Relaxed surfaces of Zn12Sb8Te10Al3Ga (P21212)

Miller indices refer to the conventional cell with roughly a = 6.0 Å, b = 6.1 Å, c = 53.4 Å. A slab's termination, or an adsorbate's site, needn't be the most stable one. Unless it was free, the lattice is the bulk crystal's, which may come from another functional.

A (001) slab (6 Al, 2 Ga, 16 Sb, 20 Te and 24 Zn atoms), relaxed in r2SCAN+rVV10 with the first 58 atoms held:
68
Lattice="6.0356 0 0 0 6.1506 0 0 0 67.4634" pbc="T T F"
Te 4.505 1.499 11.66
Te 1.531 4.651 11.66
Zn 0 0 13.19
Zn 3.018 3.075 13.164
Te 1.509 1.545 14.694
Te 4.526 4.606 14.694
Zn 3.018 0 16.211
Zn 0 3.075 16.211
Te 4.531 1.541 17.729
Te 1.505 4.61 17.729
Zn 0 0 19.248
Zn 3.018 3.075 19.247
Te 1.506 1.54 20.768
Te 4.53 4.611 20.768
Al 3.018 0 22.366
Zn 0 3.075 22.403
Sb 4.537 1.546 23.834
Sb 1.499 4.604 23.834
Al 0 0 25.389
Al 3.018 3.075 25.388
Sb 1.498 1.549 26.939
Sb 4.538 4.602 26.939
Ga 3.018 0 28.45
Ga 0 3.075 28.492
Sb 4.515 1.526 30.004
Sb 1.52 4.624 30.004
Al 0 0 31.555
Al 3.018 3.075 31.554
Sb 1.519 1.529 33.109
Sb 4.517 4.622 33.109
Zn 3.018 0 34.54
Al 0 3.075 34.577
Te 4.524 1.536 36.175
Te 1.512 4.615 36.175
Zn 0 0 37.696
Zn 3.018 3.075 37.695
Te 1.513 1.535 39.213
Te 4.522 4.616 39.213
Zn 3.018 0 40.731
Zn 0 3.075 40.731
Te 4.527 1.53 42.248
Te 1.508 4.62 42.248
Zn 0 0 43.778
Zn 3.018 3.075 43.753
Te 1.487 1.576 45.282
Te 4.548 4.574 45.282
Zn 3.018 0 46.699
Zn 0 3.075 46.894
Te 4.493 1.443 48.317
Te 1.543 4.708 48.317
Zn 3.018 3.075 49.803
Zn 0 0 49.987
Sb 1.047 2.079 51.222
Sb 4.988 4.072 51.222
Sb 1.961 2.112 53.856
Sb 4.075 4.039 53.856
Zn 3.018 0 54.961
Zn 0 3.075 55.349
Zn 0 0 8.449
Te 1.694 1.75 8.535
Te 4.342 4.401 8.535
Zn 3.018 0 10.071
Zn 0 3.075 10.163
Sb 4.974 0.949 56.453
Sb 1.062 5.202 56.453
Zn 3.018 3.075 58.853
Sb 4.205 0.821 59.148
Sb 1.83 5.33 59.148

A (001) slab (6 Al, 2 Ga, 16 Sb, 20 Te and 24 Zn atoms), relaxed in r2SCAN+rVV10:
68
Lattice="6.0356 0 0 0 6.1506 0 0 0 67.259" pbc="T T F"
Sb 4.841 0.825 8.198
Sb 1.195 5.325 8.198
Zn 0 3.075 8.473
Sb 4.078 0.978 10.89
Sb 1.957 5.172 10.89
Zn 3.018 3.075 12.104
Zn 0 0 12.339
Te 1.482 1.64 13.799
Te 4.553 4.511 13.799
Zn 3.018 0 15.224
Zn 0 3.075 15.416
Te 4.506 1.499 16.835
Te 1.529 4.652 16.835
Zn 3.018 3.075 18.338
Zn 0 0 18.366
Te 1.51 1.545 19.869
Te 4.526 4.605 19.869
Zn 3.018 0 21.387
Zn 0 3.075 21.386
Te 4.531 1.541 22.904
Te 1.504 4.61 22.904
Zn 0 0 24.421
Zn 3.018 3.075 24.42
Te 1.507 1.539 25.94
Te 4.528 4.612 25.94
Al 3.018 0 27.536
Zn 0 3.075 27.569
Sb 4.537 1.546 29.001
Sb 1.499 4.604 29.001
Al 0 0 30.552
Al 3.018 3.075 30.55
Sb 1.499 1.549 32.1
Sb 4.537 4.602 32.1
Ga 3.018 0 33.609
Ga 0 3.075 33.65
Sb 4.516 1.527 35.159
Sb 1.519 4.624 35.159
Al 0 0 36.709
Al 3.018 3.075 36.707
Sb 1.519 1.529 38.258
Sb 4.517 4.621 38.258
Zn 3.018 0 39.69
Al 0 3.075 39.723
Te 4.525 1.537 41.319
Te 1.511 4.614 41.319
Zn 0 0 42.839
Zn 3.018 3.075 42.838
Te 1.513 1.535 44.355
Te 4.522 4.616 44.355
Zn 3.018 0 45.873
Zn 0 3.075 45.872
Te 4.528 1.53 47.39
Te 1.508 4.621 47.39
Zn 0 0 48.921
Zn 3.018 3.075 48.893
Te 1.489 1.577 50.424
Te 4.547 4.574 50.424
Zn 3.018 0 51.843
Zn 0 3.075 52.035
Te 4.5 1.436 53.46
Te 1.535 4.715 53.46
Zn 3.018 3.075 54.92
Zn 0 0 55.155
Sb 1.06 2.097 56.369
Sb 4.975 4.053 56.369
Zn 3.018 0 58.786
Sb 1.823 2.25 59.061
Sb 4.212 3.901 59.061
